Relaxed structures from a DFT study of these cases:
- bis(ethylcyclopentadienyl)ruthenium adsorbed on a full inhibitor layer of 1,3-diisopropylimidazol-2-ylidene (bound by IiPr + H* → C9H17N2*; 0.7 per nm²) on amorphous SiO2 with 4.1 OH per nm²
- the reaction O-H* + Ru(EtCp)2 → O-Ru(EtCp)* + EtCpH (Ru(EtCp)2 = bis(ethylcyclopentadienyl)ruthenium) at a full inhibitor layer of 1,3-diisopropylimidazol-2-ylidene (bound by IiPr + H* → C9H17N2*; 0.7 per nm²) on amorphous SiO2 with 4.1 OH per nm²

They can include metastable forms and reference structures, such as a clean host or a free molecule. Learned potentials proposed many of the starting structures, and made any amorphous part.

A slab (C23H46N2O60RuSi29), relaxed in r2SCAN+rVV10 with the first 34 atoms held:
161
Lattice="12.0481 0 0 -0.1842 12.0409 0 0 0 30" pbc="T T F"
H 6.495 8.504 6
H 1.397 2.37 6.221
H 5.891 4.253 6.189
H 11.44 11.547 6.236
O 0.269 11.591 6.618
O 0.771 2.226 6.933
O 8.161 3.645 7.092
H 10.633 4.226 7.212
Si 6.606 3.958 7.436
Si 6.571 8.685 7.449
Si 0.771 0.764 7.654
O 7.192 10.182 7.744
H 2.94 4.14 7.884
Si 9.444 3.98 8.027
O 5.941 2.668 8.148
O 7.549 7.546 8.092
O 5.076 8.57 8.086
O 2.237 0.405 8.21
O 6.488 5.182 8.481
O 9.145 0.083 8.704
O 11.695 0.874 8.784
O 9.067 5.368 8.81
O 3.884 10.753 8.875
O 9.703 2.679 8.951
Si 7.654 6.183 8.968
Si 7.948 10.878 9.001
Si 3.326 0.06 9.346
Si 10.2 1.178 9.301
Si 4.285 9.267 9.312
O 8.806 9.659 9.647
O 2.968 8.441 9.835
O 6.863 11.426 10.101
O 5.329 9.28 10.562
O 2.308 11.819 10.685
Si 3.024 4.295 9.331
O 3.02 5.89 9.474
O 4.469 1.164 9.659
Si 5.369 2.51 9.667
O 4.391 3.744 9.994
O 1.815 3.591 10.153
O 7.307 6.422 10.53
Si 2.846 7.025 10.578
O 6.537 2.599 10.797
O 10.362 1.095 10.898
Si 9.179 9.456 11.22
O 1.4 6.8 11.276
O 11.728 3.282 11.533
O 10.661 9.988 11.51
O 4.122 7.04 11.595
Si 1.29 3.317 11.662
O 8.99 7.942 11.711
Si 7.11 11.5 11.702
O 9.047 3.183 11.759
Si 10.454 2.366 11.908
Si 4.974 8.402 11.914
O 8.011 0.852 12.016
Si 7.625 2.421 11.991
Si 7.658 7.047 11.977
Si 1.993 0.289 12.132
O 8.145 10.336 12.111
O 1.951 1.926 12.225
O 0.311 11.806 12.339
O 6.408 7.976 12.503
O 1.671 4.585 12.637
Si 1.143 6.136 12.74
O 5.858 11.396 12.728
Si 11.422 10.586 12.8
O 4.005 9.272 12.872
O 7.923 5.984 13.143
O 11.689 6.185 13.33
O 0.281 9.356 13.331
O 2.732 11.62 13.27
O 10.732 1.832 13.394
O 7.113 2.726 13.485
H 4.442 3.592 13.597
H 4.288 5.352 13.653
O 1.958 7.166 13.723
O 10.367 11.227 13.872
Si 3.367 10.289 13.956
C 4.488 4.462 14.253
H 7.929 10.29 14.315
Si 1.161 8.46 14.358
Si 5.95 11.33 14.377
Si 10.323 0.698 14.472
H 5.505 4.508 14.647
Si 8.286 6.28 14.739
O 9.655 7.212 14.676
O 8.785 1.007 14.848
Si 11.143 6.621 14.836
O 7.104 10.264 14.818
Si 7.411 1.913 14.891
H 2.475 4.164 14.932
O 2.306 9.475 14.893
O 4.553 10.749 14.943
O 6.267 0.757 15.007
H 7.059 8.155 15.058
C 3.472 4.287 15.363
O 7.106 7.239 15.368
O 0.11 7.798 15.395
O 8.546 4.988 15.588
O 11.32 0.769 15.746
H 3.775 2.187 15.677
O 11.182 5.363 15.849
H 7.803 3.841 15.923
H 10.251 5.014 15.938
H 5.309 6.464 15.864
O 7.315 2.924 16.104
N 3.375 5.523 16.173
H 11.301 1.564 16.286
C 3.793 3.105 16.267
C 4.327 6.446 16.32
H 4.795 3.208 16.69
H 5.191 8.911 16.671
H 9.226 9.576 16.68
H 1.358 5.333 16.9
C 2.279 5.894 16.913
H 7.691 11.428 16.908
H 9.66 2.464 17.097
H 3.062 3.011 17.073
N 3.867 7.401 17.134
H 10.343 10.804 17.289
H 10.729 9.082 17.44
H 3.024 9.949 17.376
C 2.588 7.074 17.517
C 9.923 9.816 17.487
C 4.681 8.564 17.572
H 5.977 0.947 18.002
C 7.464 11.503 17.959
H 1.993 7.711 18.144
C 3.794 9.674 18.097
C 9.73 2.383 18.171
H 6.383 7.361 18.164
H 4.421 10.546 18.281
C 6.636 0.285 18.543
H 11.397 0.923 18.569
C 5.71 8.104 18.593
H 8.073 3.742 18.771
C 9.227 9.776 18.842
C 10.62 1.574 18.946
H 6.3 8.965 18.911
H 8.789 8.78 18.989
H 3.327 9.396 19.045
C 8.148 10.803 19.005
C 8.862 3.069 19.068
Ru 8.579 0.92 19.282
H 5.214 7.68 19.47
H 9.957 9.904 19.648
C 6.681 0.093 19.959
C 7.541 11.198 20.242
C 10.304 1.757 20.332
C 9.214 2.686 20.397
H 6.04 0.568 20.686
H 11.373 0.142 21.186
H 7.818 10.829 21.218
H 8.735 3.033 21.299
C 11.041 1.143 21.481
H 11.954 1.722 21.667
H 9.292 0.528 22.594
C 10.228 1.062 22.766
H 9.981 2.058 23.14
H 10.784 0.545 23.549

A slab (C23H46N2O60RuSi29), relaxed in r2SCAN+rVV10 with the first 34 atoms held:
161
Lattice="12.0481 0 0 -0.1842 12.0409 0 0 0 30" pbc="T T F"
H 6.495 8.504 6
H 1.397 2.37 6.221
H 5.891 4.253 6.189
H 11.44 11.547 6.236
O 0.269 11.591 6.618
O 0.771 2.226 6.933
O 8.161 3.645 7.092
H 10.633 4.226 7.212
Si 6.606 3.958 7.436
Si 6.571 8.685 7.449
Si 0.771 0.764 7.654
O 7.192 10.182 7.744
H 2.94 4.14 7.884
Si 9.444 3.98 8.027
O 5.941 2.668 8.148
O 7.549 7.546 8.092
O 5.076 8.57 8.086
O 2.237 0.405 8.21
O 6.488 5.182 8.481
O 9.145 0.083 8.704
O 11.695 0.874 8.784
O 9.067 5.368 8.81
O 3.884 10.753 8.875
O 9.703 2.679 8.951
Si 7.654 6.183 8.968
Si 7.948 10.878 9.001
Si 3.326 0.06 9.346
Si 10.2 1.178 9.301
Si 4.285 9.267 9.312
O 8.806 9.659 9.647
O 2.968 8.441 9.835
O 6.863 11.426 10.101
O 5.329 9.28 10.562
O 2.308 11.819 10.685
Si 3.019 4.295 9.333
O 3.017 5.89 9.478
O 4.47 1.164 9.662
Si 5.368 2.512 9.665
O 4.386 3.743 9.994
O 1.809 3.595 10.157
O 7.306 6.422 10.53
Si 2.846 7.026 10.581
O 6.544 2.617 10.785
O 10.367 1.094 10.899
Si 9.184 9.457 11.217
O 1.403 6.804 11.287
O 10.674 9.978 11.492
O 11.734 3.274 11.554
O 4.123 7.042 11.598
Si 1.295 3.318 11.67
O 8.995 7.943 11.707
Si 7.118 11.499 11.704
O 9.06 3.179 11.775
Si 10.463 2.352 11.924
Si 4.978 8.403 11.915
O 8.007 0.86 11.996
Si 7.628 2.428 11.98
Si 7.663 7.049 11.974
Si 1.995 0.291 12.131
O 8.155 10.339 12.107
O 1.963 1.928 12.226
O 0.312 11.809 12.336
O 6.412 7.975 12.503
O 1.679 4.587 12.643
Si 1.151 6.137 12.75
O 5.876 11.397 12.745
Si 11.426 10.582 12.784
O 4.014 9.275 12.877
O 7.936 5.981 13.135
O 11.699 6.185 13.346
O 0.296 9.359 13.318
O 2.734 11.622 13.267
O 10.745 1.807 13.409
O 7.1 2.736 13.469
H 4.361 3.512 13.66
H 4.255 5.276 13.666
O 1.965 7.168 13.735
O 10.358 11.211 13.847
Si 3.37 10.294 13.955
C 4.437 4.399 14.289
Si 1.169 8.469 14.355
Si 5.945 11.352 14.395
Si 10.293 0.678 14.472
H 7.975 10.408 14.541
H 5.459 4.429 14.673
Si 8.301 6.282 14.727
O 9.663 7.221 14.672
O 8.726 0.939 14.77
Si 11.153 6.639 14.846
Si 7.403 1.912 14.864
O 2.311 9.483 14.896
O 7.084 10.297 14.894
O 4.548 10.758 14.947
O 6.225 0.791 15.013
H 2.422 4.179 15.003
H 7.077 8.155 15.039
O 7.117 7.239 15.349
C 3.429 4.282 15.415
O 0.111 7.825 15.398
O 8.564 4.994 15.585
O 11.195 0.807 15.798
H 3.683 2.183 15.782
H 5.346 6.4 15.837
H 7.868 3.839 15.897
H 10.27 5.032 15.944
O 11.193 5.402 15.883
O 7.393 2.908 16.093
N 3.386 5.54 16.198
C 3.732 3.116 16.346
C 4.375 6.425 16.312
H 5.269 8.906 16.54
H 10.758 0.747 16.667
H 4.741 3.207 16.752
C 2.316 5.969 16.946
H 1.376 5.44 16.961
H 7.702 0.038 17.063
N 3.969 7.414 17.114
H 9.778 10.607 17.055
H 10.278 2.968 17.185
H 3.011 3.063 17.164
H 3.19 9.982 17.398
C 2.682 7.147 17.521
C 4.832 8.568 17.481
H 5.459 0.657 17.861
H 6.552 7.337 17.939
C 9.23 10.929 17.928
C 8.022 11.692 17.934
H 0.346 1.512 18.027
H 2.121 7.821 18.141
C 4.001 9.69 18.066
C 10.463 2.638 18.196
H 4.65 10.554 18.201
H 6.453 2.039 18.27
H 7.9 3.679 18.365
C 5.942 8.107 18.413
C 11.585 1.871 18.645
H 9.437 5.61 18.587
H 6.593 8.953 18.643
C 5.796 1.28 18.694
H 3.596 9.421 19.044
Ru 9.747 0.746 19.066
H 4.917 1.775 19.112
C 9.635 2.936 19.321
C 8.436 3.824 19.305
H 5.527 7.72 19.347
C 9.552 10.608 19.28
C 7.587 11.849 19.286
C 8.831 5.298 19.44
H 7.946 5.936 19.474
H 10.396 10.021 19.607
C 6.511 0.463 19.761
C 11.45 1.682 20.052
H 7.76 3.541 20.118
C 8.544 11.177 20.115
H 5.653 11.723 20.14
H 9.409 5.471 20.351
C 10.252 2.341 20.466
H 6.743 1.095 20.624
H 0.089 1.147 20.69
H 8.495 11.101 21.191
H 9.87 2.387 21.476

A slab (C23H46N2O60RuSi29), relaxed in r2SCAN+rVV10 with the first 34 atoms held:
161
Lattice="12.0481 0 0 -0.1842 12.0409 0 0 0 30" pbc="T T F"
H 6.495 8.504 6
H 1.397 2.37 6.221
H 5.891 4.253 6.189
H 11.44 11.547 6.235
O 0.269 11.591 6.618
O 0.771 2.226 6.933
O 8.161 3.645 7.092
H 10.633 4.226 7.212
Si 6.606 3.958 7.436
Si 6.571 8.685 7.449
Si 0.771 0.764 7.654
O 7.192 10.182 7.744
H 2.94 4.14 7.884
Si 9.444 3.98 8.027
O 5.941 2.668 8.148
O 7.549 7.546 8.092
O 5.076 8.57 8.086
O 2.237 0.405 8.21
O 6.488 5.182 8.481
O 9.145 0.083 8.704
O 11.695 0.874 8.784
O 9.067 5.368 8.81
O 3.884 10.753 8.875
O 9.703 2.679 8.951
Si 7.654 6.183 8.968
Si 7.948 10.878 9.001
Si 3.326 0.06 9.346
Si 10.2 1.178 9.301
Si 4.285 9.267 9.312
O 8.806 9.659 9.647
O 2.968 8.441 9.835
O 6.863 11.426 10.101
O 5.329 9.28 10.562
O 2.308 11.819 10.685
Si 3.023 4.298 9.333
O 3.032 5.893 9.474
O 4.471 1.162 9.661
Si 5.37 2.51 9.667
O 4.387 3.74 9.995
O 1.81 3.61 10.163
O 7.301 6.425 10.528
Si 2.852 7.026 10.579
O 6.539 2.612 10.797
O 10.362 1.088 10.898
Si 9.185 9.452 11.215
O 1.406 6.8 11.277
O 11.727 3.266 11.545
O 10.677 9.972 11.476
O 4.123 7.045 11.602
Si 1.287 3.323 11.67
O 8.993 7.938 11.705
Si 7.119 11.492 11.706
O 9.059 3.174 11.774
Si 10.459 2.345 11.924
Si 4.976 8.407 11.917
O 8.007 0.853 12
Si 7.63 2.421 11.987
Si 7.656 7.051 11.972
Si 1.993 0.298 12.127
O 8.16 10.335 12.107
O 1.963 1.935 12.225
O 0.309 11.818 12.318
O 6.411 7.984 12.503
O 1.647 4.591 12.654
Si 1.131 6.146 12.74
Si 11.434 10.582 12.762
O 5.882 11.384 12.753
O 4.009 9.281 12.875
O 7.914 5.979 13.133
O 11.666 6.234 13.299
O 0.318 9.364 13.281
O 2.728 11.629 13.268
O 10.743 1.801 13.408
O 7.122 2.721 13.486
H 4.445 3.371 13.617
H 4.206 5.122 13.624
O 1.95 7.161 13.735
O 10.372 11.2 13.831
Si 3.363 10.299 13.953
C 4.449 4.26 14.247
Si 1.159 8.472 14.34
Si 5.951 11.335 14.403
Si 10.317 0.657 14.472
H 7.963 10.354 14.538
H 5.464 4.368 14.636
Si 8.265 6.283 14.727
O 9.617 7.241 14.664
O 8.754 0.919 14.788
Si 11.116 6.667 14.804
Si 7.429 1.891 14.875
H 2.454 3.888 14.944
O 2.304 9.48 14.889
O 7.075 10.268 14.906
O 4.541 10.762 14.948
O 6.25 0.773 15.02
H 7.01 8.125 15.076
C 3.445 4.067 15.365
O 7.055 7.201 15.36
O 0.076 7.847 15.369
O 8.558 4.993 15.574
O 11.251 0.736 15.777
H 3.832 1.991 15.751
O 11.157 5.403 15.805
H 5.178 6.343 15.791
H 7.881 3.819 15.904
H 10.22 5.05 15.869
O 7.426 2.885 16.107
N 3.297 5.319 16.143
C 3.823 2.93 16.305
C 4.203 6.291 16.257
H 4.846 8.861 16.497
H 10.887 0.953 16.655
H 4.826 3.085 16.71
H 10.885 3.172 16.915
H 1.303 5.039 16.907
C 2.192 5.649 16.89
H 8.651 0.127 17.063
H 3.108 2.844 17.125
N 3.708 7.237 17.061
C 4.455 8.465 17.436
H 2.678 9.708 17.398
C 2.45 6.854 17.466
H 0.903 1.687 17.814
H 5.913 0.096 17.916
C 11.125 2.982 17.949
H 6.285 7.39 17.872
H 10.551 10.693 17.941
C 8.961 0.014 18.09
H 8.652 4.211 18.117
H 1.829 7.471 18.088
C 3.522 9.488 18.05
H 10.299 6.102 18.154
H 4.079 10.411 18.2
C 0.184 2.209 18.428
H 7.162 2.184 18.379
C 5.613 8.1 18.353
H 6.185 9.001 18.581
C 9.875 11.267 18.558
C 5.825 0.58 18.892
H 4.919 1.189 18.88
C 9.232 4.423 19.017
C 9.658 5.893 19.013
H 8.788 6.549 18.95
H 3.157 9.159 19.026
Ru 10.371 1.314 19.141
C 10.406 3.501 19.072
C 8.305 0.604 19.217
C 7.064 1.435 19.168
H 5.243 7.676 19.289
H 5.522 11.843 19.65
C 0.157 2.248 19.855
H 8.579 4.227 19.874
H 10.211 6.144 19.921
C 9.904 11.362 19.982
H 6.95 1.968 20.117
C 11.083 3.041 20.249
C 9.008 0.165 20.385
H 0.858 1.764 20.518
H 10.614 10.88 20.637
H 10.785 3.257 21.264
H 8.762 0.44 21.4

A slab (C9H28N2O60Si29), relaxed in r2SCAN+rVV10 with the first 34 atoms held:
128
Lattice="12.0481 0 0 -0.1842 12.0409 0 0 0 27.5" pbc="T T F"
H 6.495 8.504 6
H 1.397 2.37 6.221
H 5.891 4.253 6.189
H 11.44 11.547 6.235
O 0.269 11.591 6.618
O 0.771 2.226 6.933
O 8.161 3.645 7.092
H 10.633 4.226 7.212
Si 6.606 3.958 7.436
Si 6.571 8.685 7.449
Si 0.771 0.764 7.654
O 7.192 10.182 7.743
H 2.94 4.14 7.884
Si 9.444 3.98 8.027
O 5.941 2.668 8.148
O 7.549 7.546 8.092
O 5.076 8.57 8.086
O 2.237 0.405 8.21
O 6.488 5.182 8.481
O 9.145 0.083 8.704
O 11.695 0.874 8.784
O 9.067 5.368 8.81
O 3.884 10.753 8.875
O 9.703 2.679 8.951
Si 7.654 6.183 8.968
Si 7.948 10.878 9
Si 3.326 0.06 9.347
Si 10.2 1.178 9.301
Si 4.285 9.267 9.312
O 8.806 9.659 9.647
O 2.968 8.441 9.835
O 6.863 11.426 10.101
O 5.329 9.28 10.562
O 2.308 11.819 10.685
Si 3.023 4.294 9.331
O 3.017 5.888 9.472
O 4.468 1.165 9.661
Si 5.368 2.511 9.666
O 4.391 3.746 9.994
O 1.818 3.582 10.152
O 7.311 6.413 10.532
Si 2.845 7.024 10.576
O 6.535 2.608 10.796
O 10.364 1.09 10.898
Si 9.181 9.459 11.22
O 1.397 6.796 11.271
O 11.73 3.274 11.528
O 10.664 9.987 11.519
O 4.122 7.041 11.591
O 9.053 3.185 11.746
Si 1.292 3.308 11.66
O 8.996 7.942 11.703
Si 7.112 11.498 11.706
Si 10.455 2.363 11.903
Si 4.974 8.403 11.914
O 8.006 0.857 12.01
Si 7.63 2.426 11.982
Si 7.662 7.052 11.973
Si 1.999 0.279 12.138
O 8.152 10.34 12.108
O 1.949 1.918 12.229
O 0.322 11.785 12.357
O 6.412 7.981 12.49
O 1.667 4.578 12.634
Si 1.142 6.129 12.733
O 5.869 11.394 12.743
Si 11.424 10.572 12.816
O 4.008 9.271 12.873
O 7.93 6.004 13.155
H 4.227 3.723 13.292
O 11.689 6.173 13.329
O 2.744 11.616 13.273
O 10.726 1.834 13.395
O 0.253 9.328 13.363
O 7.141 2.746 13.482
H 4.348 5.463 13.587
O 1.964 7.154 13.714
O 10.38 11.226 13.894
C 4.485 4.478 14.035
Si 3.375 10.282 13.966
H 5.537 4.344 14.283
Si 1.169 8.441 14.367
Si 5.949 11.352 14.395
Si 10.318 0.701 14.472
H 8.007 10.468 14.563
Si 8.248 6.379 14.744
O 9.668 7.234 14.679
O 8.766 0.969 14.819
Si 11.139 6.605 14.833
Si 7.423 1.915 14.877
O 2.306 9.468 14.89
O 7.109 10.317 14.883
O 4.561 10.746 14.948
O 6.247 0.796 14.995
H 2.563 4.505 14.999
H 7.056 8.306 14.964
H 3.431 2.168 15.158
C 3.604 4.302 15.258
O 7.098 7.399 15.301
O 0.147 7.739 15.416
O 8.395 5.128 15.686
O 11.267 0.806 15.78
O 11.123 5.332 15.828
C 3.715 2.924 15.891
H 7.825 3.864 15.921
H 10.184 5.047 15.96
O 7.385 2.923 16.099
H 4.74 2.722 16.203
H 11.245 1.634 16.265
N 3.944 5.344 16.255
H 6.086 5.106 16.419
H 2.006 6.197 16.622
C 5.172 5.608 16.704
H 3.053 2.834 16.754
C 3.06 6.216 16.844
H 6.098 9.061 17.171
N 5.098 6.625 17.562
H 7.122 6.847 17.695
C 3.785 7.022 17.666
C 6.212 8.718 18.198
C 6.262 7.202 18.265
H 3.478 7.844 18.285
H 7.146 9.121 18.589
H 5.398 9.12 18.806
H 6.377 5.579 19.697
C 6.314 6.667 19.688
H 7.195 7.066 20.192
H 5.431 6.972 20.255

A slab (C23H46N2O60RuSi29), relaxed in r2SCAN+rVV10 with the first 34 atoms held:
161
Lattice="12.0481 0 0 -0.1842 12.0409 0 0 0 30" pbc="T T F"
H 6.495 8.504 6
H 1.397 2.37 6.221
H 5.891 4.253 6.189
H 11.44 11.547 6.235
O 0.269 11.591 6.618
O 0.771 2.226 6.933
O 8.161 3.645 7.092
H 10.633 4.226 7.212
Si 6.606 3.958 7.436
Si 6.571 8.685 7.449
Si 0.771 0.764 7.654
O 7.192 10.182 7.744
H 2.94 4.14 7.884
Si 9.444 3.98 8.027
O 5.941 2.668 8.148
O 7.549 7.546 8.092
O 5.076 8.57 8.086
O 2.237 0.405 8.21
O 6.488 5.182 8.481
O 9.145 0.083 8.704
O 11.695 0.874 8.784
O 9.067 5.368 8.81
O 3.884 10.753 8.875
O 9.703 2.679 8.951
Si 7.654 6.183 8.968
Si 7.948 10.878 9.001
Si 3.326 0.06 9.346
Si 10.2 1.178 9.301
Si 4.285 9.267 9.312
O 8.806 9.659 9.647
O 2.968 8.441 9.835
O 6.863 11.426 10.101
O 5.329 9.28 10.562
O 2.308 11.819 10.685
Si 3.019 4.291 9.333
O 3.029 5.888 9.462
O 4.472 1.162 9.661
Si 5.371 2.511 9.667
O 4.386 3.74 9.996
O 1.811 3.597 10.165
O 7.311 6.416 10.533
Si 2.853 7.02 10.567
O 6.545 2.621 10.789
O 10.365 1.089 10.899
Si 9.183 9.461 11.218
O 1.407 6.783 11.264
O 10.67 9.983 11.496
O 11.733 3.258 11.558
O 4.129 7.042 11.582
Si 1.292 3.305 11.675
O 8.998 7.945 11.709
Si 7.111 11.501 11.703
O 9.064 3.173 11.786
Si 10.463 2.333 11.944
Si 4.98 8.4 11.912
O 8.007 0.857 11.987
Si 7.632 2.424 11.982
Si 7.669 7.049 11.973
Si 1.997 0.281 12.136
O 8.142 10.333 12.109
O 1.967 1.918 12.231
O 0.319 11.793 12.34
O 6.413 7.969 12.501
O 1.677 4.574 12.652
Si 1.155 6.124 12.729
O 5.866 11.41 12.742
Si 11.413 10.587 12.797
O 4.02 9.266 12.881
O 7.953 5.992 13.146
H 4.182 4.305 13.201
O 11.699 6.192 13.315
O 0.262 9.343 13.341
O 2.738 11.608 13.27
O 10.742 1.796 13.424
O 7.1 2.718 13.477
O 1.973 7.164 13.703
H 4.644 5.917 13.758
O 10.353 11.203 13.858
C 4.623 4.862 14.027
Si 3.376 10.283 13.962
H 5.645 4.51 14.166
Si 1.17 8.453 14.338
H 7.927 10.34 14.332
Si 5.942 11.349 14.392
Si 10.339 0.677 14.541
O 8.734 0.907 14.748
Si 8.288 6.326 14.734
O 9.684 7.219 14.694
Si 11.168 6.605 14.827
O 7.104 10.293 14.84
Si 7.435 1.877 14.857
H 3.2 2.631 14.928
O 2.309 9.464 14.89
O 6.237 0.779 15.034
H 6.998 8.179 14.975
O 4.551 10.751 14.955
H 2.804 5.05 15.179
C 3.811 4.643 15.293
O 7.115 7.292 15.34
O 0.156 7.762 15.402
O 8.508 5.051 15.637
C 3.734 3.184 15.703
O 11.188 0.829 15.843
H 4.726 2.742 15.799
O 11.192 5.337 15.821
H 7.923 3.841 15.853
H 10.268 4.989 15.903
H 10.725 9.733 15.895
O 7.45 2.901 16.077
H 0.372 2.505 16.435
N 4.423 5.46 16.37
H 3.13 7.171 16.362
H 3.196 3.062 16.643
H 8.543 11.177 16.556
H 6.164 4.278 16.817
C 4.025 6.718 16.751
C 10.464 10.057 16.887
C 5.578 5.177 16.97
H 2.069 0.547 17.117
C 9.294 10.822 17.244
H 9.915 3.202 17.368
C 0.633 2.314 17.474
C 4.963 7.188 17.617
H 7.752 8.147 17.587
C 1.252 0.954 17.698
N 5.921 6.211 17.739
H 1.275 3.137 17.831
Ru 11.102 12.002 17.752
H 7.882 5.678 17.878
H 6.678 11.823 17.912
H 7.908 1.198 17.967
H 5.039 8.137 18.114
H 0.072 9.255 18.13
C 11.195 9.807 18.066
H 11.531 4.897 18.304
C 11.459 2.138 18.355
C 10.318 3.096 18.38
C 7.192 6.266 18.491
C 7.409 0.448 18.583
C 7.708 7.691 18.575
C 9.29 11.037 18.639
C 10.74 4.468 18.918
H 9.902 5.167 18.897
C 0.903 0.497 18.988
H 9.509 2.687 18.995
H 8.717 7.676 18.989
C 10.497 10.439 19.146
H 6.677 0.959 19.21
H 7.091 8.306 19.236
C 11.794 1.245 19.398
C 8.221 11.714 19.436
H 1.197 11.751 19.553
H 6.661 4.59 19.762
H 11.097 4.389 19.949
C 7.008 5.62 19.856
H 7.694 10.946 20.019
H 8.87 0.335 20.175
H 10.801 10.438 20.184
H 11.252 1.112 20.326
H 7.96 5.612 20.389
H 6.285 6.18 20.454

A slab (C16H36N2O60RuSi29), relaxed in r2SCAN+rVV10 with the first 34 atoms held:
144
Lattice="12.0481 0 0 -0.1842 12.0409 0 0 0 30" pbc="T T F"
H 6.495 8.504 6
H 1.397 2.37 6.221
H 5.891 4.253 6.189
H 11.44 11.547 6.235
O 0.269 11.591 6.618
O 0.771 2.226 6.933
O 8.161 3.645 7.092
H 10.633 4.226 7.212
Si 6.606 3.958 7.436
Si 6.571 8.685 7.449
Si 0.771 0.764 7.654
O 7.192 10.182 7.744
H 2.94 4.14 7.884
Si 9.444 3.98 8.027
O 5.941 2.668 8.148
O 7.549 7.546 8.092
O 5.076 8.57 8.086
O 2.237 0.405 8.21
O 6.488 5.182 8.481
O 9.145 0.083 8.704
O 11.695 0.874 8.784
O 9.067 5.368 8.81
O 3.884 10.753 8.875
O 9.703 2.679 8.951
Si 7.654 6.183 8.968
Si 7.948 10.878 9.001
Si 3.326 0.06 9.346
Si 10.2 1.178 9.301
Si 4.285 9.267 9.312
O 8.806 9.659 9.647
O 2.968 8.441 9.835
O 6.863 11.426 10.101
O 5.329 9.28 10.562
O 2.308 11.819 10.685
Si 3.019 4.293 9.333
O 3.018 5.89 9.468
O 4.471 1.164 9.662
Si 5.37 2.512 9.667
O 4.388 3.744 9.994
O 1.814 3.594 10.165
O 7.313 6.419 10.534
Si 2.847 7.023 10.574
O 6.546 2.621 10.79
O 10.366 1.09 10.899
Si 9.186 9.458 11.216
O 1.404 6.789 11.279
O 10.677 9.975 11.481
O 11.734 3.266 11.554
O 4.128 7.042 11.583
Si 1.295 3.309 11.675
O 8.996 7.945 11.713
Si 7.114 11.499 11.702
O 9.064 3.173 11.788
Si 10.467 2.34 11.935
Si 4.975 8.402 11.912
O 8.007 0.857 11.991
Si 7.63 2.424 11.984
Si 7.664 7.051 11.977
Si 2.002 0.283 12.136
O 8.155 10.339 12.107
O 1.964 1.92 12.231
O 0.322 11.794 12.337
O 6.411 7.975 12.503
O 1.676 4.577 12.654
Si 1.149 6.126 12.743
O 5.87 11.399 12.74
Si 11.429 10.572 12.779
O 4.012 9.267 12.877
H 4.163 4.567 13.227
O 7.937 5.996 13.152
O 11.694 6.185 13.336
O 0.285 9.337 13.311
O 2.742 11.613 13.271
O 10.759 1.795 13.415
O 7.106 2.72 13.48
O 1.967 7.161 13.72
O 10.363 11.191 13.839
H 4.832 6.049 13.923
Si 3.376 10.285 13.964
C 4.657 4.989 14.101
H 5.621 4.491 14.22
Si 1.169 8.459 14.343
H 7.944 10.349 14.334
Si 5.951 11.338 14.39
Si 10.331 0.657 14.49
Si 8.275 6.31 14.745
O 9.667 7.211 14.706
O 8.753 0.914 14.75
H 2.992 2.881 14.808
Si 11.158 6.615 14.846
O 7.119 10.29 14.837
Si 7.44 1.878 14.861
O 2.307 9.472 14.892
O 6.249 0.773 15.021
H 6.979 8.153 15.012
O 4.561 10.742 14.951
H 2.849 5.315 15.231
C 3.797 4.785 15.336
O 7.108 7.268 15.378
O 0.133 7.792 15.399
C 3.536 3.321 15.644
O 8.507 5.024 15.625
O 11.207 0.762 15.827
H 4.469 2.764 15.759
H 7.947 3.849 15.852
H 10.304 4.982 15.95
O 11.206 5.373 15.87
O 7.47 2.888 16.084
H 9.211 9.545 16.385
H 2.932 3.203 16.544
N 4.471 5.452 16.476
H 3.302 7.241 16.674
H 6.132 4.109 16.777
H 7.618 11.91 16.905
C 5.606 5.025 17.026
C 4.165 6.685 16.998
C 9.628 9.949 17.298
H 11.612 8.918 17.43
Ru 10.805 11.653 17.367
H 6.576 9.76 17.571
H 8.125 7.542 17.691
N 6.027 5.941 17.896
C 5.139 6.99 17.899
C 10.902 9.605 17.865
C 7.683 11.581 17.941
H 5.566 11.128 18.044
H 7.874 5.097 18.077
C 6.52 10.63 18.229
C 9.011 10.938 18.152
H 5.281 7.865 18.506
H 7.797 0.438 18.561
C 7.285 5.809 18.66
C 8.023 7.134 18.696
H 9.02 6.977 19.109
C 11.069 10.353 19.069
C 9.92 11.17 19.244
H 7.514 7.865 19.328
H 6.534 10.285 19.266
H -0.1 10.351 19.696
H 6.485 4.285 19.979
C 6.992 5.249 20.044
H 9.769 11.895 20.031
H 7.927 5.111 20.587
H 6.364 5.936 20.616
